Relaxed structures from a DFT study of these cases:
- a 2-atom Ti cluster on monolayer h-BN
- a single Ti adatom on monolayer h-BN
- a 3-atom Ti cluster on monolayer h-BN
- a 4-atom Ti cluster on monolayer h-BN
- a 5-atom Ti cluster on monolayer h-BN
- a 6-atom Ti cluster on monolayer h-BN

They can include metastable forms and reference structures, such as a clean host or a free molecule. Learned potentials proposed many of the starting structures, and made any amorphous part.

A slab (B25N25Ti5, net moment 4 μB), relaxed in r2SCAN+rVV10:
55
Lattice="12.4975 0 0 6.2488 10.8232 0 0 0 18.5" pbc="T T F"
N 2.499 2.886 1.849
N 14.997 7.217 1.846
B 0 0 1.892
N 1.25 0.721 1.856
N 3.749 0.721 1.863
B 1.25 2.163 1.87
B 3.745 2.162 1.883
N 12.503 2.888 1.941
B 2.497 4.326 1.858
N 3.743 5.054 1.881
N 13.752 5.053 1.881
B 13.749 6.497 1.878
B 16.242 6.498 1.875
N 4.995 7.218 1.91
N 12.501 7.218 1.91
B 7.498 8.66 1.909
B 9.999 8.658 1.906
B 12.498 8.661 1.879
B 14.997 8.66 1.863
B 17.496 8.663 1.881
N 6.249 9.379 1.882
N 8.748 9.378 1.875
N 11.247 9.379 1.879
N 13.747 9.377 1.871
N 16.247 9.377 1.875
B 8.748 10.822 1.854
B 11.247 10.821 1.895
N 6.246 0.716 1.969
N 11.25 0.717 1.967
B 6.242 2.159 2.047
B 11.256 2.162 2.046
N 4.992 2.888 1.968
B 4.981 4.329 2.008
B 12.513 4.329 2.015
B 6.24 6.506 2.043
N 7.494 7.218 2.006
N 10.002 7.218 1.999
B 13.754 10.817 1.967
B 16.241 10.818 1.969
N 8.748 0.698 2.076
B 8.75 6.5 2.106
B 11.258 6.505 2.061
N 6.206 5.068 2.249
N 7.477 2.863 2.26
N 10.023 2.863 2.277
N 11.295 5.069 2.276
B 8.75 2.14 2.362
N 8.749 5.094 2.378
B 7.479 4.329 2.589
B 10.021 4.332 2.603
Ti 7.531 2.791 4.447
Ti 9.949 2.812 4.472
Ti 6.057 4.871 4.48
Ti 11.351 4.889 4.535
Ti 8.766 5.036 4.548

A slab (B25N25Ti5, net moment 4 μB), relaxed in r2SCAN+rVV10:
55
Lattice="12.4975 0 0 6.2488 10.8232 0 0 0 18.5" pbc="T T F"
B 2.508 0.004 1.935
B 5 0.001 1.874
N 3.75 0.722 1.873
N 6.246 0.723 1.864
B 1.252 2.169 1.907
B 3.75 2.165 1.871
B 6.248 2.163 1.855
B 8.747 2.165 1.893
B 11.249 2.165 1.906
N 2.5 2.883 1.889
N 4.999 2.883 1.86
N 7.499 2.886 1.868
N 9.998 2.885 1.875
N 12.498 2.885 1.903
B 7.499 4.328 1.891
B 9.997 4.328 1.874
B 12.495 4.327 1.926
N 11.246 5.05 1.901
N 8.748 5.051 1.876
B 8.751 6.494 1.912
B 11.245 6.493 1.932
N 9.998 7.216 1.91
B 10.004 8.658 1.912
N 11.245 9.382 1.894
B 9.998 0.005 2.021
N 1.257 0.726 1.961
N 8.746 0.723 1.964
N 11.255 0.723 1.976
B 2.506 4.322 1.978
B 4.99 4.323 1.951
N 6.249 5.049 1.954
N 13.743 5.044 1.996
B 6.254 6.492 2.015
N 7.505 7.22 1.983
N 12.49 7.215 2.007
B 12.495 8.669 1.991
N 8.756 9.384 1.962
B 13.736 10.817 1.963
B 0.013 0.015 2.086
N 3.748 5.027 2.066
B 13.732 6.485 2.051
B 7.518 8.662 2.089
N 13.724 9.392 2.087
N 5.022 7.195 2.239
N 16.239 9.412 2.247
N 14.965 7.195 2.273
N 6.295 9.406 2.342
B 3.746 6.461 2.39
B 14.965 8.674 2.433
B 5 8.662 2.573
Ti 5.01 7.118 4.408
Ti 16.164 9.432 4.418
Ti 15.045 7.232 4.459
Ti 6.15 9.321 4.65
Ti 16.755 8.206 6.587

A slab (B25N25Ti5), relaxed in PBEsol:
55
Lattice="12.5185 0 0 6.2592 10.8413 0 0 0 18.5311" pbc="T T F"
B 12.518 8.669 1.837
B 15.022 8.669 1.84
N 6.259 9.398 1.847
N 8.763 9.398 1.844
N 11.264 9.39 1.845
N 13.77 9.388 1.829
B 0.002 -0.001 1.882
B 2.502 -0.001 1.88
N 1.252 0.725 1.905
N 3.753 0.719 1.928
N 11.27 0.719 1.932
N 13.77 5.065 1.949
B 13.77 6.508 1.894
N 7.511 7.239 1.908
N 10.016 7.231 1.948
N 12.52 7.229 1.867
N 15.02 7.229 1.871
B 5.008 8.672 1.871
B 7.511 8.68 1.851
B 10.015 8.672 1.866
N 16.276 9.39 1.851
B 11.269 10.83 1.913
B 13.77 10.827 1.926
B 16.272 10.83 1.918
N 6.255 0.695 1.998
N 8.767 0.696 1.999
B 1.252 2.169 1.984
B 3.739 2.16 2.017
B 11.284 2.159 2.023
N 2.498 2.894 2.034
N 12.524 2.893 2.037
B 12.521 4.351 2.028
B 15.02 4.352 2.031
B 6.262 6.521 2.015
B 8.759 6.521 2.011
B 11.277 6.504 1.969
B 16.264 6.505 1.977
N 5.005 7.232 1.954
N 3.732 5.078 2.118
N 11.289 5.077 2.107
B 6.25 2.14 2.223
B 8.772 2.14 2.22
N 4.982 2.887 2.166
N 7.512 2.855 2.161
N 10.041 2.887 2.176
N 6.256 5.094 2.239
N 8.765 5.093 2.235
B 4.989 4.357 2.383
B 10.032 4.358 2.378
B 7.511 4.325 2.481
Ti 7.506 2.651 4.321
Ti 5.063 2.986 4.309
Ti 9.961 3.001 4.316
Ti 6.226 4.962 4.379
Ti 8.803 4.963 4.374

A slab (B25N25Ti5), relaxed in rev-vdW-DF2:
55
Lattice="12.5465 0 0 6.2732 10.8656 0 0 0 18.5725" pbc="T T F"
B 12.546 8.689 1.846
N 8.782 9.418 1.849
N 13.801 9.411 1.837
N 1.255 0.726 1.906
N 3.762 0.721 1.925
N 11.295 0.721 1.931
B 13.801 6.522 1.904
N 12.548 7.245 1.878
N 15.054 7.246 1.883
N 7.528 7.252 1.914
B 5.018 8.691 1.878
B 7.528 8.697 1.857
B 10.037 8.691 1.871
B 15.056 8.689 1.851
N 6.273 9.418 1.853
N 11.29 9.412 1.851
N 16.312 9.412 1.859
B 6.275 10.864 1.885
B 8.781 10.864 1.882
B 11.294 10.856 1.911
B 13.801 10.853 1.922
B 16.309 10.856 1.917
N 6.269 0.701 1.989
N 8.787 0.702 1.991
B 1.255 2.174 1.981
B 3.748 2.165 2.018
B 11.309 2.163 2.026
N 2.505 2.9 2.03
N 12.551 2.899 2.032
B 12.548 4.36 2.027
B 15.053 4.361 2.031
N 13.8 5.076 1.953
B 6.275 6.534 2.02
B 8.78 6.534 2.016
B 11.301 6.518 1.973
B 16.3 6.519 1.983
N 5.017 7.247 1.959
N 10.039 7.247 1.951
N 3.742 5.088 2.119
N 11.313 5.087 2.106
B 6.265 2.146 2.215
B 8.79 2.146 2.213
N 4.994 2.891 2.187
N 7.529 2.862 2.191
N 10.062 2.89 2.197
N 6.269 5.105 2.255
N 8.786 5.105 2.252
B 5 4.366 2.39
B 10.056 4.367 2.382
B 7.528 4.34 2.498
Ti 7.52 2.67 4.383
Ti 5.058 3.002 4.363
Ti 9.998 3.015 4.373
Ti 6.234 4.983 4.426
Ti 8.828 4.983 4.422

A slab (B25N25Ti5, net moment 4 μB), relaxed in PBEsol:
55
Lattice="12.5185 0 0 6.2592 10.8413 0 0 0 18.5311" pbc="T T F"
B 2.512 0.005 1.95
B 5.008 0.001 1.882
N 3.757 0.723 1.885
N 6.256 0.725 1.866
B 1.254 2.173 1.921
B 3.757 2.168 1.882
B 6.258 2.168 1.853
B 8.762 2.168 1.883
B 11.268 2.17 1.91
N 2.504 2.886 1.905
N 5.007 2.888 1.865
N 7.512 2.891 1.857
N 10.015 2.89 1.868
N 12.519 2.891 1.912
B 7.511 4.335 1.881
B 10.014 4.336 1.866
B 12.516 4.335 1.933
N 8.762 5.06 1.865
N 11.265 5.058 1.899
B 8.766 6.505 1.905
B 11.264 6.504 1.93
N 10.015 7.228 1.908
B 10.021 8.672 1.918
N 11.263 9.398 1.902
B 10.016 0.005 2.019
N 1.259 0.727 1.978
N 8.762 0.725 1.953
N 11.275 0.727 1.989
B 2.51 4.329 1.999
B 4.998 4.331 1.959
N 6.26 5.058 1.95
N 13.766 5.052 2.014
B 6.264 6.504 2.01
N 7.519 7.232 1.982
N 12.51 7.228 2.01
B 12.515 8.682 1.998
N 8.771 9.4 1.975
B 13.761 10.837 1.962
B 0.012 0.017 2.1
N 3.754 5.033 2.09
B 13.753 6.495 2.07
B 7.532 8.675 2.097
N 13.747 9.408 2.092
N 5.028 7.207 2.222
N 16.267 9.425 2.233
N 14.989 7.209 2.285
N 6.304 9.421 2.349
B 3.753 6.473 2.408
B 14.993 8.686 2.409
B 5.007 8.671 2.569
Ti 5.025 7.12 4.365
Ti 16.199 9.445 4.378
Ti 15.118 7.273 4.459
Ti 6.14 9.323 4.616
Ti 16.806 8.231 6.511

A slab (B25N25Ti5, net moment 4 μB), relaxed in rev-vdW-DF2:
55
Lattice="12.5465 0 0 6.2732 10.8656 0 0 0 18.5725" pbc="T T F"
B 5.019 0.001 1.891
N 3.765 0.725 1.894
N 6.27 0.726 1.876
B 1.257 2.177 1.926
B 3.765 2.173 1.89
B 6.272 2.172 1.866
B 8.782 2.175 1.896
B 11.294 2.175 1.92
N 2.509 2.893 1.909
N 5.018 2.894 1.875
N 7.528 2.898 1.871
N 10.038 2.897 1.883
N 12.547 2.897 1.92
B 7.528 4.346 1.894
B 10.036 4.346 1.881
B 12.544 4.345 1.94
N 8.782 5.072 1.881
N 11.291 5.07 1.911
B 8.785 6.521 1.917
B 11.289 6.518 1.94
N 10.037 7.244 1.918
B 10.042 8.692 1.925
N 11.289 9.418 1.909
B 2.517 0.004 1.954
B 10.038 0.007 2.028
N 1.261 0.728 1.979
N 8.78 0.726 1.96
N 11.3 0.727 1.994
B 2.515 4.339 1.993
B 5.009 4.34 1.958
N 6.273 5.068 1.957
N 13.798 5.064 2.011
B 6.28 6.517 2.024
N 7.534 7.25 1.991
N 12.54 7.243 2.011
B 12.544 8.7 1.994
N 8.789 9.42 1.978
B 13.792 10.861 1.961
B 0.012 0.014 2.1
N 3.762 5.048 2.075
B 13.785 6.51 2.067
B 7.546 8.697 2.098
N 13.78 9.427 2.077
N 5.04 7.223 2.233
N 16.302 9.446 2.238
N 15.025 7.226 2.283
B 3.762 6.489 2.381
B 15.028 8.706 2.383
N 6.315 9.441 2.351
B 5.017 8.691 2.577
Ti 5.025 7.133 4.408
Ti 16.223 9.466 4.414
Ti 15.14 7.287 4.492
Ti 6.153 9.344 4.665
Ti 16.846 8.262 6.571

A slab (B25N25Ti6, net moment 2 μB), relaxed in r2SCAN+rVV10:
56
Lattice="12.4975 0 0 6.2488 10.8232 0 0 0 18.5" pbc="T T F"
B 12.49 0 1.842
N 8.751 0.723 1.824
N 11.247 0.717 1.816
B 6.252 2.169 1.842
B 8.75 2.165 1.847
N 5 2.887 1.841
N 7.5 2.888 1.822
B 5.002 4.332 1.834
B 7.5 4.331 1.846
N 6.251 5.052 1.822
N 5.004 7.217 1.827
B 17.492 8.656 1.823
N 16.25 9.381 1.814
B 16.247 10.821 1.809
B 7.508 -0.001 1.899
N 1.246 0.72 1.871
N 6.252 0.726 1.906
B 3.751 2.168 1.897
B 11.254 2.158 1.922
B 13.735 2.164 1.935
N 2.501 2.881 1.927
N 9.997 2.882 1.93
B 2.512 4.325 1.941
N 3.756 5.053 1.882
N 8.744 5.051 1.939
B 6.247 6.494 1.852
B 16.248 6.504 1.906
B 15.007 8.656 1.94
N 6.246 9.38 1.857
B 2.49 0.013 1.981
B 5.004 0.012 2.008
N 3.747 0.724 1.964
N 12.495 2.858 2.038
B 9.99 4.323 2.043
N 7.495 7.218 1.957
N 15.021 7.225 2.035
B 7.48 8.656 1.99
N 13.762 9.391 1.996
N 13.772 5.028 2.143
B 8.739 6.488 2.08
B 12.516 8.67 2.216
N 8.709 9.404 2.209
N 11.258 9.413 2.246
N 11.221 5.018 2.305
B 13.777 6.494 2.339
N 12.514 7.231 2.27
B 12.503 4.295 2.38
N 9.95 7.196 2.401
B 11.25 6.483 2.608
B 9.98 8.68 2.578
Ti 13.771 4.92 4.3
Ti 12.629 7.235 4.444
Ti 11.268 9.469 4.449
Ti 8.716 9.627 4.421
Ti 11.464 4.934 4.466
Ti 10.038 7.252 4.547

A slab (B25N25Ti6, net moment 4 μB), relaxed in r2SCAN+rVV10:
56
Lattice="12.4975 0 0 6.2488 10.8232 0 0 0 18.5" pbc="T T F"
N 11.248 5.05 1.847
N 8.748 5.051 1.842
B 8.751 6.495 1.817
B 11.251 6.493 1.837
N 7.499 7.215 1.843
N 10.002 7.218 1.796
B 9.999 8.662 1.837
N 8.748 9.381 1.848
B 0.003 0.004 1.933
N 1.252 0.723 1.873
B 1.248 2.164 1.887
B 11.253 2.165 1.933
N 2.498 2.886 1.914
N 12.499 2.887 1.873
B 5.003 4.331 1.933
B 7.499 4.331 1.896
B 9.998 4.331 1.872
B 12.495 4.327 1.883
N 6.249 5.051 1.894
B 6.25 6.494 1.896
N 12.503 7.208 1.911
B 7.5 8.658 1.872
N 11.244 9.389 1.911
B 8.745 10.822 1.883
N 3.745 0.724 1.951
N 11.262 0.73 1.999
B 3.744 2.166 1.952
N 4.994 2.89 1.97
N 7.493 2.89 1.987
N 9.999 2.889 1.951
B 2.498 4.324 1.952
N 3.75 5.044 1.97
N 13.747 5.045 1.951
N 4.999 7.209 1.988
B 12.501 8.66 1.957
N 6.252 9.379 1.952
B 4.985 0.003 2.071
B 6.241 2.181 2.085
B 8.749 2.173 2.059
B 3.759 6.479 2.085
B 13.742 6.48 2.07
B 5.007 8.654 2.06
N 13.712 9.359 2.209
B 10.023 0.015 2.263
N 8.764 0.751 2.291
N 15.004 7.164 2.35
N 16.281 9.379 2.292
N 6.208 0.753 2.35
B 14.985 8.66 2.6
B 13.742 10.812 2.601
Ti 13.462 9.215 4.359
Ti 8.798 0.64 4.512
Ti 16.201 9.464 4.512
Ti 6.377 0.751 4.632
Ti 15.086 7.311 4.631
Ti 14.441 9.784 6.51

A slab (B25N25Ti6, net moment 2 μB), relaxed in r2SCAN+rVV10:
56
Lattice="12.4975 0 0 6.2488 10.8232 0 0 0 18.5" pbc="T T F"
B 12.493 0.006 1.843
N 11.251 0.725 1.821
B 3.748 2.165 1.85
B 11.25 2.166 1.814
B 13.747 2.169 1.822
N 2.5 2.881 1.823
N 4.999 2.883 1.824
N 7.498 2.884 1.829
N 9.998 2.884 1.83
N 12.498 2.883 1.814
B 4.998 4.325 1.832
B 7.496 4.325 1.836
N 6.248 5.05 1.83
N 1.248 0.724 1.856
N 8.753 0.726 1.945
B 6.248 2.163 1.857
B 8.75 2.163 1.857
B 10.005 4.323 1.897
B 12.507 4.322 1.939
B 14.988 4.323 1.905
N 3.751 5.043 1.884
N 8.746 5.046 1.894
B 3.758 6.485 1.942
B 6.245 6.491 1.88
N 5.004 7.217 1.916
N 7.495 7.216 1.94
B 17.491 8.669 1.929
N 6.248 9.385 1.866
B 16.256 10.82 1.93
B 2.492 0.016 1.984
N 3.745 0.723 1.952
N 6.247 0.726 1.964
N 11.247 5.036 1.995
N 13.75 5.024 2.037
B 8.739 6.484 1.991
B 7.482 8.66 1.966
N 16.271 9.395 2.04
B 4.998 0.012 2.09
B 7.502 0.01 2.058
B 11.248 6.476 2.201
N 9.973 7.191 2.234
N 15.029 7.202 2.152
N 8.708 9.401 2.197
N 12.491 7.197 2.271
N 13.765 9.421 2.318
B 13.762 6.466 2.358
B 15.034 8.666 2.392
N 11.238 9.431 2.408
B 9.967 8.662 2.567
B 12.507 8.662 2.614
Ti 15.102 7.238 4.318
Ti 9.916 7.146 4.441
Ti 12.556 7.108 4.442
Ti 8.526 9.302 4.413
Ti 13.968 9.249 4.474
Ti 11.196 9.306 4.554

A slab (B25N25Ti6, net moment 4 μB), relaxed in r2SCAN+rVV10:
56
Lattice="12.4975 0 0 6.2488 10.8232 0 0 0 18.5" pbc="T T F"
B 0.001 0 1.838
N 1.249 0.722 1.836
N 11.25 0.722 1.804
B 1.253 2.159 1.817
B 6.246 2.166 1.831
B 8.744 2.16 1.823
B 11.248 2.156 1.807
N 2.499 2.884 1.825
N 4.998 2.886 1.815
N 7.497 2.886 1.803
N 9.996 2.879 1.823
N 12.498 2.88 1.826
B 5 4.327 1.836
B 7.495 4.327 1.832
N 6.246 0.729 1.922
N 8.751 0.724 1.896
B 3.748 2.163 1.851
B 2.498 4.323 1.885
B 9.989 4.315 1.931
N 3.751 5.046 1.885
N 8.746 5.047 1.891
N 6.248 5.052 1.852
B 6.249 6.494 1.934
N 6.25 9.384 1.883
B 16.256 10.817 1.901
B 4.996 0.013 2.046
B 7.498 0.014 2.006
N 3.744 0.726 1.953
B 12.507 4.313 1.964
N 13.748 5.036 1.982
B 3.761 6.483 1.994
B 8.739 6.49 2.009
N 5.003 7.216 1.991
N 7.493 7.217 1.992
B 7.497 8.673 1.994
B 17.499 8.672 1.96
N 16.268 9.394 2.03
B 8.738 10.82 1.968
N 8.724 9.398 2.12
N 11.242 5.007 2.151
B 13.754 6.475 2.208
N 9.964 7.207 2.235
N 15.022 7.197 2.197
N 12.516 7.198 2.319
N 11.238 9.424 2.327
N 13.763 9.428 2.282
B 9.97 8.674 2.441
B 15.03 8.678 2.404
B 11.237 6.472 2.493
B 12.506 8.674 2.587
Ti 11.084 4.914 4.39
Ti 9.908 7.217 4.404
Ti 15.137 7.415 4.43
Ti 13.957 9.379 4.427
Ti 12.505 7.167 4.497
Ti 11.156 9.312 4.488

A slab (B25N25Ti6), relaxed in r2SCAN+rVV10:
56
Lattice="12.4975 0 0 6.2488 10.8232 0 0 0 18.5" pbc="T T F"
B 7.499 4.324 1.816
B 9.998 4.325 1.82
N 6.248 5.047 1.826
N 8.749 5.046 1.776
N 11.248 5.049 1.834
B 8.746 6.483 1.813
B 8.748 2.167 1.912
N 2.5 2.892 1.937
N 7.5 2.887 1.872
N 9.995 2.888 1.882
B 2.5 4.329 1.878
B 5 4.327 1.873
B 12.496 4.327 1.885
N 3.749 5.05 1.862
N 13.748 5.05 1.868
B 3.747 6.489 1.901
B 6.248 6.484 1.867
B 11.251 6.486 1.861
B 13.752 6.488 1.903
N 4.997 7.211 1.92
N 7.497 7.201 1.876
N 10.001 7.209 1.854
N 12.502 7.211 1.919
N 14.998 7.215 1.947
N 8.747 0.725 1.985
B 3.751 2.176 2.03
B 6.259 2.161 1.983
B 11.237 2.163 2.002
B 13.745 2.175 2.048
N 5.003 2.889 1.961
N 12.492 2.892 1.979
B 12.515 8.648 2.035
B 17.48 8.65 2.023
B 10.007 8.651 1.998
B 14.998 8.656 2.043
N 8.751 9.365 2.03
B 7.501 0.013 2.067
B 9.995 0.015 2.074
N 6.27 0.735 2.125
N 11.223 0.738 2.149
B 7.49 8.644 2.062
N 13.752 9.379 2.101
N 16.242 9.379 2.089
N 6.227 9.367 2.168
N 11.268 9.36 2.187
N 1.236 0.761 2.29
N 3.761 0.762 2.286
B 5.025 0.018 2.439
B 12.472 0.013 2.434
B 8.748 10.805 2.514
Ti 8.764 9.012 4.178
Ti 3.715 0.617 4.449
Ti 6.339 9.377 4.408
Ti 1.237 0.577 4.476
Ti 11.174 9.393 4.462
Ti 8.75 9.96 6.465

A slab (B25N25Ti6, net moment 4 μB), relaxed in r2SCAN+rVV10:
56
Lattice="12.4975 0 0 6.2488 10.8232 0 0 0 18.5" pbc="T T F"
B 0.006 -0.001 1.889
N 1.245 0.724 1.873
N 11.251 0.723 1.928
B 1.249 2.166 1.868
B 11.254 2.168 1.901
N 2.495 2.888 1.881
N 10.001 2.888 1.928
N 12.496 2.885 1.857
B 2.498 4.328 1.883
B 4.997 4.33 1.934
B 7.5 4.334 1.931
B 10 4.335 1.889
B 12.498 4.328 1.868
N 11.248 5.046 1.873
N 13.747 5.046 1.882
N 3.749 5.051 1.907
N 6.249 5.051 1.91
N 8.749 5.051 1.899
B 3.75 6.491 1.934
B 6.249 6.494 1.893
B 8.748 6.494 1.902
N 5 7.216 1.91
N 7.499 7.216 1.886
N 9.998 7.212 1.945
B 5.003 8.657 1.931
B 7.499 8.659 1.902
N 6.249 9.38 1.898
N 8.745 9.382 1.945
B 2.499 0.013 1.961
B 3.737 2.161 1.987
N 4.995 2.891 2.006
N 7.504 2.891 2.015
B 11.259 6.487 1.961
B 13.739 6.485 1.987
N 14.999 7.209 2.006
B 9.994 8.656 1.953
N 16.254 9.382 2.015
B 10.013 0 2.053
N 3.726 0.735 2.083
B 6.246 2.171 2.075
B 8.756 2.178 2.053
N 12.497 7.188 2.083
B 15.001 8.653 2.075
N 11.228 9.369 2.142
N 8.783 0.742 2.289
N 6.239 0.758 2.299
N 13.774 9.354 2.3
B 4.97 0.005 2.399
B 12.488 8.631 2.399
B 13.745 10.822 2.611
Ti 11.13 9.312 4.317
Ti 6.107 0.687 4.512
Ti 8.819 0.762 4.516
Ti 13.647 9.275 4.512
Ti 12.107 9.876 6.663
Ti 7.663 0.095 6.769

A slab (B25N25Ti6, net moment 2 μB), relaxed in PBEsol:
56
Lattice="12.5185 0 0 6.2592 10.8413 0 0 0 18.5311" pbc="T T F"
N 11.27 0.725 1.849
B 11.268 2.168 1.829
B 13.77 2.172 1.834
N 2.504 2.886 1.832
N 5.007 2.89 1.825
N 7.511 2.89 1.832
N 10.015 2.888 1.841
N 12.519 2.885 1.826
B 5.006 4.334 1.844
B 7.508 4.333 1.846
N 6.258 5.058 1.847
B 12.515 0.006 1.872
N 1.25 0.725 1.874
N 3.752 0.729 1.947
N 6.259 0.731 1.948
B 3.754 2.171 1.851
B 6.259 2.17 1.852
B 8.764 2.167 1.864
B 10.02 4.329 1.905
B 12.527 4.327 1.945
B 15.013 4.33 1.917
N 3.757 5.052 1.904
N 8.76 5.054 1.903
B 6.254 6.501 1.908
N 6.257 9.401 1.908
B 2.498 0.019 1.997
N 8.767 0.728 1.954
N 11.265 5.04 2.001
N 13.773 5.031 2.044
B 3.766 6.496 1.972
B 8.751 6.494 1.999
N 5.012 7.229 1.955
N 7.504 7.226 1.964
B 7.492 8.671 1.998
B 17.521 8.683 1.974
B 16.283 10.839 1.957
B 5.008 0.016 2.06
B 7.513 0.013 2.052
N 16.298 9.413 2.083
B 11.265 6.486 2.179
N 9.994 7.206 2.192
N 12.512 7.21 2.213
N 15.053 7.218 2.157
N 8.729 9.414 2.184
N 11.261 9.444 2.335
N 13.785 9.434 2.291
B 13.782 6.478 2.351
B 15.053 8.682 2.392
B 9.995 8.675 2.506
B 12.523 8.672 2.551
Ti 12.52 7.106 4.343
Ti 15.043 7.245 4.292
Ti 8.599 9.244 4.346
Ti 9.96 7.204 4.378
Ti 13.914 9.24 4.427
Ti 11.239 9.349 4.47

A slab (B25N25Ti6, net moment 2 μB), relaxed in rev-vdW-DF2:
56
Lattice="12.5465 0 0 6.2732 10.8656 0 0 0 18.5725" pbc="T T F"
B 11.294 2.173 1.835
B 13.801 2.176 1.842
N 2.51 2.892 1.839
N 5.019 2.895 1.833
N 7.528 2.897 1.84
N 10.037 2.895 1.848
N 12.547 2.893 1.831
B 5.017 4.343 1.846
B 12.543 0.005 1.875
N 1.253 0.726 1.883
N 11.295 0.727 1.852
B 3.763 2.175 1.86
B 6.273 2.173 1.86
B 8.784 2.172 1.87
B 7.525 4.343 1.852
B 10.042 4.34 1.907
B 12.555 4.338 1.94
B 15.048 4.34 1.912
N 3.766 5.064 1.897
N 6.272 5.069 1.85
N 8.78 5.067 1.908
B 6.269 6.516 1.906
N 5.023 7.245 1.942
N 6.272 9.421 1.904
B 2.502 0.017 2.013
N 3.76 0.728 1.959
N 6.273 0.73 1.956
N 8.787 0.729 1.954
N 13.804 5.045 2.031
N 11.29 5.055 1.994
B 3.774 6.51 1.96
B 8.771 6.51 2.013
N 7.522 7.243 1.972
B 7.509 8.692 2.008
B 17.561 8.702 1.961
B 16.32 10.863 1.953
B 5.018 0.014 2.073
B 7.531 0.012 2.054
N 16.334 9.432 2.069
B 11.291 6.502 2.177
N 10.016 7.221 2.227
N 12.54 7.226 2.229
N 15.086 7.233 2.155
N 8.745 9.436 2.22
B 13.813 6.493 2.329
N 13.817 9.454 2.3
B 15.088 8.7 2.381
N 11.285 9.465 2.365
B 10.015 8.696 2.537
B 12.553 8.693 2.567
Ti 15.089 7.254 4.325
Ti 12.57 7.118 4.389
Ti 9.994 7.212 4.441
Ti 8.625 9.285 4.426
Ti 13.966 9.264 4.462
Ti 11.272 9.37 4.525

A slab (B25N25Ti6), relaxed in PBEsol:
56
Lattice="12.5185 0 0 6.2592 10.8413 0 0 0 18.5311" pbc="T T F"
B 7.511 4.331 1.837
B 10.015 4.331 1.836
N 6.258 5.055 1.843
N 8.763 5.051 1.79
N 11.268 5.055 1.841
B 8.763 6.491 1.82
B 8.762 2.17 1.95
N 2.504 2.902 1.902
N 7.513 2.891 1.908
N 10.012 2.891 1.907
B 5.008 4.337 1.88
B 12.518 4.335 1.879
B 15.022 4.34 1.862
N 3.755 5.062 1.862
N 13.769 5.061 1.861
B 6.258 6.495 1.879
B 11.268 6.494 1.877
B 13.773 6.502 1.912
B 16.271 6.503 1.913
N 5.005 7.224 1.942
N 7.509 7.212 1.873
N 10.017 7.213 1.871
N 12.52 7.224 1.941
N 8.763 0.728 2.031
B 3.757 2.181 2.005
B 6.268 2.166 2.011
B 11.257 2.166 2.011
B 13.77 2.181 2.006
N 5.012 2.897 1.963
N 12.514 2.895 1.963
N 15.022 7.228 1.96
B 7.502 8.659 2.03
B 10.024 8.659 2.029
N 8.762 9.38 1.975
B 7.514 0.012 2.103
B 10.012 0.013 2.103
B 12.537 8.664 2.052
B 15.023 8.671 2.06
B 17.508 8.664 2.053
N 13.775 9.395 2.113
N 16.27 9.396 2.115
N 6.281 0.737 2.163
N 11.246 0.738 2.164
N 1.24 0.76 2.231
N 3.768 0.761 2.229
N 6.24 9.384 2.182
N 11.286 9.383 2.181
B 5.024 0.015 2.396
B 12.502 0.015 2.399
B 8.764 10.819 2.459
Ti 8.763 9.009 4.079
Ti 3.691 0.649 4.387
Ti 1.318 0.651 4.388
Ti 6.486 9.4 4.417
Ti 11.037 9.396 4.412
Ti 8.766 10.033 6.321

A slab (B25N25Ti6), relaxed in rev-vdW-DF2:
56
Lattice="12.5465 0 0 6.2732 10.8656 0 0 0 18.5725" pbc="T T F"
B 7.528 4.342 1.847
B 10.037 4.341 1.847
N 8.783 5.063 1.801
B 8.783 6.507 1.823
N 2.51 2.906 1.915
N 7.53 2.899 1.916
N 10.035 2.898 1.915
B 5.019 4.346 1.891
B 12.546 4.345 1.89
B 15.056 4.348 1.877
N 3.764 5.073 1.876
N 6.272 5.067 1.853
N 11.293 5.067 1.851
N 13.8 5.072 1.875
B 6.272 6.51 1.884
B 11.293 6.51 1.883
B 13.803 6.516 1.924
B 16.308 6.517 1.925
N 5.017 7.241 1.949
N 7.526 7.23 1.873
N 10.039 7.231 1.872
N 12.548 7.241 1.948
N 8.782 0.728 2.03
B 3.766 2.185 2.014
B 6.282 2.172 2.007
B 8.782 2.175 1.955
B 11.283 2.172 2.008
B 13.8 2.184 2.014
N 5.023 2.902 1.967
N 12.542 2.901 1.966
N 15.055 7.244 1.969
B 7.52 8.678 2.033
B 10.044 8.679 2.033
N 8.782 9.4 2.002
B 7.532 0.011 2.093
B 10.034 0.011 2.094
N 6.293 0.737 2.145
N 11.272 0.737 2.145
B 12.563 8.683 2.055
B 15.056 8.69 2.059
B 17.549 8.684 2.056
N 13.805 9.416 2.106
N 16.307 9.416 2.108
N 1.242 0.76 2.243
N 3.778 0.76 2.241
N 6.256 9.404 2.193
N 11.309 9.404 2.193
B 5.037 0.016 2.37
B 12.529 0.016 2.375
B 8.783 10.845 2.479
Ti 8.782 9.031 4.138
Ti 1.318 0.661 4.435
Ti 3.704 0.659 4.435
Ti 6.488 9.432 4.478
Ti 11.074 9.427 4.473
Ti 8.786 10.072 6.385
